Relaxed structures: P63/mmc BN(0001) on R-3m Al4C3(0001)

7 cells of BN(0001) on 4 of Al4C3(0001), with [1-540] along [1-210]; the film is strained by +0.6% and +0.6% in the plane and +0.5% along its normal. The learned potential PET-MAD placed the film on the substrate, for up to three pairs of terminations. DFT then relaxed up to 6 Å on each side of the interface, with the rest of the substrate held and the rest of the film rigid, and the same atoms of each slab alone.

The interface (48 Al, 42 B, 36 C and 42 N atoms), relaxed in r2SCAN+rVV10:
168
Lattice="6.6608 0 0 -3.3304 5.7685 0 0 0 57.6" pbc="T T F"
Al -0.002 1.918 7.243
Al 3.329 1.918 7.243
Al -1.667 4.802 7.243
Al 1.663 4.802 7.243
C 1.663 2.879 7.48
C 4.994 2.879 7.48
C -0.002 5.763 7.48
C 3.329 5.763 7.48
Al -1.663 2.881 9.421
Al 1.667 2.881 9.421
Al -3.329 5.765 9.421
Al 0.002 5.765 9.421
C 0 1.919 10.428
C 3.33 1.919 10.428
C -1.665 4.804 10.428
C 1.665 4.804 10.428
Al 1.667 0.957 11.409
Al 4.997 0.957 11.409
Al 0.001 3.841 11.409
Al 3.332 3.841 11.409
C 1.665 0.961 13.319
C 4.996 0.961 13.319
C 0 3.846 13.319
C 3.33 3.846 13.319
Al 0 1.923 13.656
Al 3.33 1.923 13.656
Al -1.665 4.807 13.656
Al 1.665 4.807 13.656
Al 1.665 0.961 15.474
Al 4.996 0.961 15.474
Al 0 3.846 15.474
Al 3.33 3.846 15.474
C 0 1.923 15.812
C 3.33 1.923 15.812
C -1.665 4.807 15.812
C 1.665 4.807 15.812
Al 0 1.923 17.724
Al 3.33 1.923 17.724
Al -1.665 4.807 17.724
Al 1.665 4.807 17.724
C 1.665 0.961 18.715
C 4.996 0.961 18.715
C 0 3.846 18.715
C 3.33 3.846 18.715
Al 0 0 19.706
Al 3.33 0 19.706
Al -1.665 2.884 19.706
Al 1.665 2.884 19.706
C 0 0 21.618
C 3.33 0 21.618
C -1.665 2.884 21.618
C 1.665 2.884 21.618
Al 1.665 0.961 21.955
Al 4.996 0.961 21.955
Al 0 3.846 21.955
Al 3.33 3.846 21.955
Al 0 0 23.774
Al 3.33 0 23.774
Al -1.665 2.884 23.774
Al 1.665 2.884 23.774
C 1.665 0.961 24.111
C 4.996 0.961 24.111
C 0 3.846 24.111
C 3.33 3.846 24.111
Al 1.665 0.962 26.026
Al 4.995 0.962 26.026
Al 0 3.846 26.026
Al 3.33 3.846 26.027
C 0 0 27.019
C 3.33 0.001 27.018
C -1.666 2.885 27.019
C 1.665 2.885 27.019
Al 0 1.923 28.02
Al 3.329 1.921 28.022
Al -1.663 4.808 28.022
Al 1.663 4.809 28.022
C 0 1.924 29.958
C 3.329 1.923 29.963
C -1.665 4.808 29.962
C 1.664 4.809 29.963
Al 0 0.001 30.186
Al 3.33 0.001 30.2
Al -1.665 2.885 30.185
Al 1.664 2.885 30.185
B 0.441 0.528 33.631
N 5.674 0.8 33.627
B 2.82 1.354 33.613
N 1.393 1.627 33.627
B 5.198 2.174 33.631
N 3.772 2.451 33.642
B 0.915 2.999 33.63
N -0.513 3.274 33.626
B 3.295 3.823 33.643
N 1.867 4.096 33.639
B -0.99 4.647 33.61
N -2.416 4.924 33.639
B 1.393 5.469 33.611
N -0.036 5.746 33.584
N 0.444 0.51 36.945
B 5.678 0.785 36.945
N 2.823 1.334 36.945
B 1.396 1.609 36.945
N 5.202 2.159 36.945
B 3.775 2.433 36.945
N 0.92 2.983 36.945
B -0.507 3.257 36.945
N 3.299 3.807 36.946
B 1.872 4.081 36.945
N -0.983 4.631 36.945
B -2.41 4.905 36.945
N 1.396 5.455 36.945
B -0.031 5.729 36.946
B 0.442 0.503 40.234
N 5.676 0.778 40.234
B 2.821 1.327 40.234
N 1.394 1.602 40.234
B 5.2 2.151 40.234
N 3.773 2.426 40.234
B 0.918 2.975 40.234
N -0.509 3.25 40.234
B 3.297 3.8 40.234
N 1.87 4.074 40.234
B -0.985 4.623 40.234
N -2.412 4.898 40.234
B 1.394 5.448 40.234
N -0.033 5.722 40.234
N 0.442 0.503 43.488
B 5.676 0.778 43.488
N 2.821 1.327 43.488
B 1.394 1.602 43.488
N 5.2 2.151 43.488
B 3.773 2.426 43.488
N 0.918 2.975 43.488
B -0.509 3.25 43.488
N 3.297 3.8 43.488
B 1.87 4.074 43.488
N -0.985 4.623 43.488
B -2.412 4.898 43.488
N 1.394 5.448 43.488
B -0.033 5.722 43.488
B 0.438 0.488 46.872
N 5.671 0.763 46.872
B 2.816 1.312 46.872
N 1.389 1.587 46.872
B 5.195 2.136 46.872
N 3.767 2.412 46.872
B 0.913 2.961 46.872
N -0.515 3.236 46.872
B 3.292 3.784 46.872
N 1.864 4.06 46.872
B -0.99 4.609 46.872
N -2.418 4.884 46.872
B 1.389 5.433 46.872
N -0.039 5.708 46.872
N 0.454 0.504 50.207
B 5.688 0.779 50.206
N 2.833 1.328 50.207
B 1.406 1.603 50.206
N 5.212 2.152 50.207
B 3.785 2.427 50.206
N 0.93 2.976 50.207
B -0.497 3.251 50.206
N 3.309 3.8 50.207
B 1.882 4.075 50.206
N -0.973 4.625 50.207
B -2.4 4.899 50.206
N 1.406 5.449 50.207
B -0.021 5.723 50.206

The strained slab of P63/mmc BN(0001) alone (42 B and 42 N atoms), relaxed in r2SCAN+rVV10:
84
Lattice="6.6608 0 0 -3.3304 5.7685 0 0 0 30.24" pbc="T T F"
B 0.45 0.485 6.773
N 5.683 0.76 6.773
B 2.829 1.309 6.774
N 1.401 1.584 6.773
B 5.208 2.133 6.773
N 3.78 2.408 6.773
B 0.926 2.957 6.774
N -0.502 3.232 6.774
B 3.305 3.781 6.773
N 1.877 4.056 6.774
B -0.977 4.605 6.774
N -2.405 4.88 6.774
B 1.401 5.429 6.773
N -0.026 5.704 6.773
N 0.442 0.486 10.115
B 5.676 0.761 10.116
N 2.821 1.31 10.116
B 1.394 1.585 10.115
N 5.2 2.135 10.116
B 3.773 2.409 10.116
N 0.918 2.959 10.116
B -0.509 3.233 10.116
N 3.298 3.783 10.116
B 1.87 4.057 10.116
N -0.985 4.607 10.116
B -2.412 4.882 10.115
N 1.394 5.431 10.115
B -0.033 5.705 10.116
B 0.439 0.49 13.494
N 5.673 0.765 13.494
B 2.818 1.315 13.494
N 1.391 1.589 13.494
B 5.197 2.139 13.494
N 3.769 2.413 13.494
B 0.915 2.963 13.494
N -0.512 3.237 13.494
B 3.294 3.787 13.494
N 1.866 4.061 13.494
B -0.988 4.611 13.494
N -2.416 4.885 13.494
B 1.391 5.435 13.494
N -0.037 5.71 13.494
N 0.439 0.49 16.748
B 5.673 0.765 16.748
N 2.818 1.315 16.748
B 1.391 1.589 16.748
N 5.197 2.139 16.748
B 3.769 2.413 16.748
N 0.915 2.963 16.748
B -0.512 3.237 16.748
N 3.294 3.787 16.748
B 1.866 4.061 16.748
N -0.988 4.611 16.748
B -2.416 4.885 16.748
N 1.391 5.435 16.748
B -0.037 5.71 16.748
B 0.434 0.475 20.132
N 5.667 0.751 20.132
B 2.813 1.3 20.132
N 1.385 1.575 20.132
B 5.192 2.124 20.132
N 3.764 2.399 20.132
B 0.91 2.948 20.132
N -0.518 3.223 20.132
B 3.289 3.772 20.132
N 1.861 4.047 20.132
B -0.993 4.596 20.132
N -2.421 4.871 20.132
B 1.386 5.42 20.132
N -0.042 5.695 20.132
N 0.451 0.491 23.467
B 5.685 0.766 23.466
N 2.83 1.315 23.467
B 1.403 1.59 23.466
N 5.209 2.139 23.467
B 3.782 2.414 23.466
N 0.927 2.964 23.467
B -0.5 3.238 23.466
N 3.306 3.788 23.467
B 1.879 4.062 23.466
N -0.976 4.612 23.467
B -2.403 4.886 23.466
N 1.403 5.436 23.467
B -0.025 5.71 23.466
